Relaxed crystal structures

Ti3Pt (Pm-3n), relaxed in r2SCAN:
{"group": "Pm-3n", "cell": {"a": 5.034}, "sites": [["Ti", "6c", 0.25, 0, 0.5], ["Pt", "2a", 0, 0, 0]]}

Ti3N (P-31c), relaxed in r2SCAN:
{"group": "P-31c", "cell": {"a": 5.185, "c": 9.474}, "sites": [["Ti", "12i", 0.3217, -0.0115, 0.1238], ["N", "2a", 0, 0, 0.25], ["N", "2c", "1/3", "2/3", 0.25]]}

Ti3N (P6322), relaxed in r2SCAN:
{"group": "P6_322", "cell": {"a": 5.135, "c": 4.826}, "sites": [["Ti", "6g", 0.3467, 0, 0], ["N", "2c", "1/3", "2/3", 0.25]]}

Ti3C (P6322), relaxed in r2SCAN:
{"group": "P6_322", "cell": {"a": 5.212, "c": 4.915}, "sites": [["Ti", "6g", 0.3422, 0, 0], ["C", "2c", "1/3", "2/3", 0.25]]}

Ti3O (P63/mmc), relaxed in r2SCAN:
{"group": "P6_3/mmc", "cell": {"a": 2.93, "c": 14.476}, "sites": [["Ti", "4f", "1/3", "2/3", 0.092], ["Ti", "2d", "1/3", "2/3", 0.75], ["O", "2a", 0, 0, 0]]}

Ti3N (Cmmm), relaxed in r2SCAN:
{"group": "Cmmm", "cell": {"a": 4.357, "b": 8.477, "c": 2.966}, "sites": [["Ti", "2a", 0, 0, 0], ["Ti", "4j", 0, 0.338, 0.5], ["N", "2b", 0.5, 0, 0]]}

Ti3N (P42/mnm), relaxed in r2SCAN:
{"group": "P4_2/mnm", "cell": {"a": 4.924, "c": 9.173}, "sites": [["Ti", "4f", 0.2966, 0.2966, 0], ["Ti", "8j", 0.2947, 0.2947, 0.3242], ["N", "4e", 0, 0, 0.3376]]}

Ti3C (P42/mnm), relaxed in r2SCAN:
{"group": "P4_2/mnm", "cell": {"a": 5.007, "c": 9.262}, "sites": [["Ti", "4f", 0.2995, 0.2995, 0], ["Ti", "8j", 0.2937, 0.2937, 0.3333], ["C", "4e", 0, 0, 0.3304]]}

Ti3C (Pbcn), relaxed in r2SCAN:
{"group": "Pbcn", "cell": {"a": 4.914, "b": 18.04, "c": 5.205}, "sites": [["Ti", "8d", 0.2562, 0.1245, 0.4307], ["Ti", "8d", 0.2543, 0.4633, 0.4164], ["Ti", "8d", 0.2408, 0.7868, 0.4245], ["C", "4c", 0, 0.0476, 0.25], ["C", "4c", 0, 0.703, 0.25]]}

Ti3N (P6222), relaxed in r2SCAN:
{"group": "P6_222", "cell": {"a": 4.631, "c": 8.912}, "sites": [["Ti", "3a", 0, 0, 0], ["Ti", "6j", 0.3339, 0.6678, 0.5], ["N", "3c", 0.5, 0, 0]]}
